Relaxed structures: P63/mmc TlInS2(0001) on Fm-3m NaF(100)

8 cells of TlInS2(0001) on 10 of NaF(100), with [01-10] along [011]; the film is strained by +4.6% and −3.4% in the plane and −0.4% along its normal. The learned potential PET-MAD placed the film on the substrate, for up to three pairs of terminations. DFT then relaxed up to 6 Å on each side of the interface, with the rest of the substrate held and the rest of the film rigid, and the same atoms of each slab alone.

The interface (80 F, 24 In, 80 Na, 48 S and 24 Tl atoms), relaxed in r2SCAN+rVV10:
256
Lattice="6.4288 0 0 0 16.0719 0 0 0 53.76" pbc="T T F"
Na 1.608 1.605 6.707
Na 4.822 1.605 6.707
F 0.002 3.213 6.671
F 3.216 3.213 6.671
Na 1.608 4.819 6.707
Na 4.822 4.819 6.707
F 0.002 6.427 6.671
F 3.216 6.427 6.671
Na 1.608 8.033 6.707
Na 4.822 8.033 6.707
F 0.002 9.641 6.671
F 3.216 9.641 6.671
Na 1.608 11.248 6.707
Na 4.822 11.248 6.707
F 0.002 12.856 6.671
F 3.216 12.856 6.671
Na 1.608 14.462 6.707
Na 4.822 14.462 6.707
F 0.002 16.07 6.671
F 3.216 16.07 6.671
Na 0.006 0.003 8.982
Na 3.22 0.003 8.982
F 1.615 1.611 8.988
F 4.829 1.611 8.988
Na 0.006 3.217 8.982
Na 3.22 3.217 8.982
F 1.615 4.825 8.988
F 4.829 4.825 8.988
Na 0.006 6.432 8.982
Na 3.22 6.432 8.982
F 1.615 8.04 8.988
F 4.829 8.04 8.988
Na 0.006 9.646 8.982
Na 3.22 9.646 8.982
F 1.615 11.254 8.988
F 4.829 11.254 8.988
Na 0.006 12.86 8.982
Na 3.22 12.86 8.982
F 1.615 14.468 8.988
F 4.829 14.468 8.988
F 0 0 11.276
F 3.214 0 11.276
Na 1.607 1.607 11.276
Na 4.822 1.607 11.276
F 0 3.214 11.276
F 3.214 3.214 11.276
Na 1.607 4.822 11.276
Na 4.822 4.822 11.276
F 0 6.429 11.276
F 3.214 6.429 11.276
Na 1.607 8.036 11.276
Na 4.822 8.036 11.276
F 0 9.643 11.276
F 3.214 9.643 11.276
Na 1.607 11.25 11.276
Na 4.822 11.25 11.276
F 0 12.857 11.276
F 3.214 12.857 11.276
Na 1.607 14.465 11.276
Na 4.822 14.465 11.276
Na 0 0 13.549
Na 3.214 0 13.549
F 1.607 1.607 13.549
F 4.822 1.607 13.549
Na 0 3.214 13.549
Na 3.214 3.214 13.549
F 1.607 4.822 13.549
F 4.822 4.822 13.549
Na 0 6.429 13.549
Na 3.214 6.429 13.549
F 1.607 8.036 13.549
F 4.822 8.036 13.549
Na 0 9.643 13.549
Na 3.214 9.643 13.549
F 1.607 11.25 13.549
F 4.822 11.25 13.549
Na 0 12.857 13.549
Na 3.214 12.857 13.549
F 1.607 14.465 13.549
F 4.822 14.465 13.549
F 0 0 15.822
F 3.214 0 15.822
Na 1.607 1.607 15.822
Na 4.822 1.607 15.822
F 0 3.214 15.822
F 3.214 3.214 15.822
Na 1.607 4.822 15.822
Na 4.822 4.822 15.822
F 0 6.429 15.822
F 3.214 6.429 15.822
Na 1.607 8.036 15.822
Na 4.822 8.036 15.822
F 0 9.643 15.822
F 3.214 9.643 15.822
Na 1.607 11.25 15.822
Na 4.822 11.25 15.822
F 0 12.857 15.822
F 3.214 12.857 15.822
Na 1.607 14.465 15.822
Na 4.822 14.465 15.822
Na 0.001 0.004 18.113
Na 3.216 0.002 18.106
F 1.607 1.61 18.108
F 4.825 1.611 18.109
Na 0.002 3.217 18.116
Na 3.216 3.216 18.113
F 1.608 4.823 18.111
F 4.824 4.823 18.111
Na 0.002 6.429 18.116
Na 3.216 6.43 18.112
F 1.607 8.036 18.108
F 4.825 8.035 18.108
Na 0.001 9.642 18.112
Na 3.216 9.644 18.105
F 1.605 11.251 18.102
F 4.826 11.25 18.103
Na 0 12.859 18.109
Na 3.216 12.859 18.101
F 1.605 14.468 18.102
F 4.826 14.468 18.103
F 0.001 0.006 20.407
F 3.217 0.002 20.373
Na 1.603 1.61 20.403
Na 4.832 1.611 20.405
F 0.004 3.218 20.411
F 3.218 3.216 20.391
Na 1.606 4.824 20.409
Na 4.831 4.824 20.407
F 0.004 6.43 20.411
F 3.218 6.433 20.391
Na 1.603 8.039 20.402
Na 4.832 8.038 20.405
F 0.001 9.643 20.405
F 3.217 9.646 20.371
Na 1.597 11.253 20.389
Na 4.834 11.253 20.393
F 0 12.86 20.398
F 3.216 12.86 20.358
Na 1.597 14.468 20.39
Na 4.834 14.468 20.394
Na 3.212 9.667 22.612
Na 3.209 12.86 22.587
Na 3.212 16.055 22.616
F 1.618 1.607 22.69
F 4.824 1.61 22.697
Na 0.011 3.214 22.73
Na 3.216 3.208 22.653
F 1.62 4.825 22.699
F 4.827 4.825 22.692
Na 0.011 6.436 22.731
Na 3.216 6.444 22.652
F 1.618 8.043 22.688
F 4.824 8.041 22.698
Na 0.006 9.653 22.734
F 1.612 11.257 22.666
F 4.82 11.256 22.679
Na 0.004 12.861 22.728
F 1.611 14.465 22.669
F 4.819 14.467 22.681
Na 0.005 16.07 22.742
Tl 3.429 4.858 25.644
Tl 3.447 0.855 25.655
Tl 3.45 8.864 25.656
Tl 3.462 12.896 25.669
S 5.661 0.838 27.518
S 2.435 2.846 27.507
S 5.659 4.859 27.524
S 2.434 6.874 27.508
S 5.658 8.879 27.526
S 2.431 10.892 27.527
S 5.655 12.895 27.537
S 2.431 14.898 27.525
In 4.6 2.849 28.923
In 4.599 6.869 28.925
In 4.596 10.886 28.935
In 4.597 14.905 28.932
In 1.335 0.836 29.008
In 1.333 4.86 29.007
In 1.336 8.883 29.009
In 1.34 12.895 29.013
S 3.499 0.846 30.388
S 0.295 2.849 30.407
S 3.497 4.859 30.381
S 0.294 6.869 30.408
S 3.498 8.873 30.391
S 0.291 10.885 30.417
S 3.498 12.896 30.403
S 0.291 14.907 30.416
Tl 5.708 0.842 32.666
Tl 2.494 2.851 32.666
Tl 5.708 4.86 32.666
Tl 2.494 6.869 32.666
Tl 5.708 8.878 32.666
Tl 2.494 10.887 32.666
Tl 5.708 12.896 32.666
Tl 2.494 14.905 32.666
S 3.521 0.84 34.929
S 0.307 2.849 34.929
S 3.521 4.858 34.929
S 0.307 6.867 34.929
S 3.521 8.876 34.929
S 0.307 10.885 34.929
S 3.521 12.894 34.929
S 0.307 14.903 34.929
In 1.382 0.84 36.369
In 4.596 2.849 36.369
In 1.382 4.858 36.369
In 4.596 6.867 36.369
In 1.382 8.876 36.369
In 4.596 10.885 36.369
In 1.382 12.894 36.369
In 4.596 14.903 36.369
S 5.671 0.841 37.808
S 2.456 2.85 37.808
S 5.671 4.859 37.808
S 2.456 6.868 37.808
S 5.671 8.877 37.808
S 2.456 10.886 37.808
S 5.671 12.895 37.808
S 2.456 14.904 37.808
Tl 3.482 0.839 40.074
Tl 0.267 2.848 40.074
Tl 3.482 4.857 40.074
Tl 0.267 6.866 40.074
Tl 3.482 8.875 40.074
Tl 0.267 10.884 40.074
Tl 3.482 12.893 40.074
Tl 0.267 14.902 40.074
S 5.673 0.839 42.328
S 2.482 2.848 42.345
S 5.673 4.857 42.328
S 2.482 6.866 42.345
S 5.673 8.875 42.328
S 2.482 10.884 42.345
S 5.673 12.893 42.328
S 2.482 14.902 42.345
In 4.633 2.848 43.74
In 4.633 6.866 43.74
In 4.633 10.884 43.74
In 4.633 14.902 43.74
In 1.37 0.836 43.8
In 1.37 4.854 43.8
In 1.37 8.872 43.8
In 1.37 12.89 43.8
S 3.527 0.837 45.224
S 0.319 2.845 45.191
S 3.527 4.855 45.224
S 0.319 6.863 45.191
S 3.527 8.873 45.224
S 0.319 10.881 45.191
S 3.527 12.891 45.224
S 0.319 14.899 45.191
Tl 2.515 2.845 47.166
Tl 2.515 6.863 47.166
Tl 2.515 10.881 47.166
Tl 2.515 14.899 47.166

The strained slab of P63/mmc TlInS2(0001) alone (24 In, 48 S and 24 Tl atoms), relaxed in r2SCAN+rVV10:
96
Lattice="6.4288 0 0 0 16.0719 0 0 0 35.84" pbc="T T F"
Tl 3.479 0.842 7.191
Tl 3.479 4.86 7.191
Tl 3.479 8.878 7.191
Tl 3.479 12.896 7.191
S 5.657 0.843 9.094
S 2.451 2.852 9.054
S 5.657 4.861 9.094
S 2.451 6.87 9.054
S 5.657 8.879 9.094
S 2.451 10.888 9.054
S 5.657 12.897 9.094
S 2.451 14.905 9.054
In 4.603 2.852 10.489
In 4.603 6.87 10.489
In 4.603 10.888 10.489
In 4.603 14.906 10.489
In 1.345 0.843 10.551
In 1.345 4.861 10.551
In 1.345 8.879 10.551
In 1.345 12.897 10.551
S 3.497 0.843 11.948
S 3.497 4.861 11.948
S 3.497 8.879 11.948
S 3.497 12.897 11.948
S 0.304 2.852 11.965
S 0.304 6.87 11.965
S 0.304 10.888 11.965
S 0.304 14.906 11.965
Tl 5.712 0.845 14.218
Tl 2.498 2.854 14.218
Tl 5.712 4.863 14.218
Tl 2.498 6.872 14.218
Tl 5.712 8.881 14.218
Tl 2.498 10.89 14.218
Tl 5.712 12.899 14.218
Tl 2.498 14.908 14.218
S 3.525 0.843 16.481
S 0.311 2.852 16.481
S 3.525 4.861 16.481
S 0.311 6.87 16.481
S 3.525 8.879 16.481
S 0.311 10.887 16.481
S 3.525 12.896 16.481
S 0.311 14.905 16.481
In 1.385 0.843 17.921
In 4.6 2.852 17.921
In 1.385 4.861 17.921
In 4.6 6.87 17.921
In 1.385 8.879 17.921
In 4.6 10.888 17.921
In 1.385 12.897 17.921
In 4.6 14.906 17.921
S 5.675 0.844 19.36
S 2.46 2.853 19.36
S 5.675 4.862 19.36
S 2.46 6.871 19.36
S 5.675 8.88 19.36
S 2.46 10.889 19.36
S 5.675 12.898 19.36
S 2.46 14.907 19.36
Tl 3.486 0.842 21.626
Tl 0.271 2.851 21.626
Tl 3.486 4.86 21.626
Tl 0.271 6.869 21.626
Tl 3.486 8.878 21.626
Tl 0.271 10.887 21.626
Tl 3.486 12.896 21.626
Tl 0.271 14.905 21.626
S 5.677 0.842 23.881
S 2.486 2.851 23.897
S 5.677 4.86 23.881
S 2.486 6.869 23.897
S 5.677 8.878 23.881
S 2.486 10.887 23.897
S 5.677 12.896 23.881
S 2.486 14.905 23.897
In 4.637 2.85 25.293
In 4.637 6.868 25.293
In 4.637 10.886 25.293
In 4.637 14.904 25.293
In 1.374 0.839 25.352
In 1.374 4.857 25.352
In 1.374 8.875 25.352
In 1.374 12.893 25.352
S 0.323 2.848 26.743
S 0.323 6.866 26.743
S 0.323 10.884 26.743
S 0.323 14.902 26.743
S 3.53 0.84 26.776
S 3.53 4.858 26.776
S 3.53 8.876 26.776
S 3.53 12.894 26.776
Tl 2.519 2.848 28.718
Tl 2.519 6.866 28.718
Tl 2.519 10.884 28.718
Tl 2.519 14.902 28.718
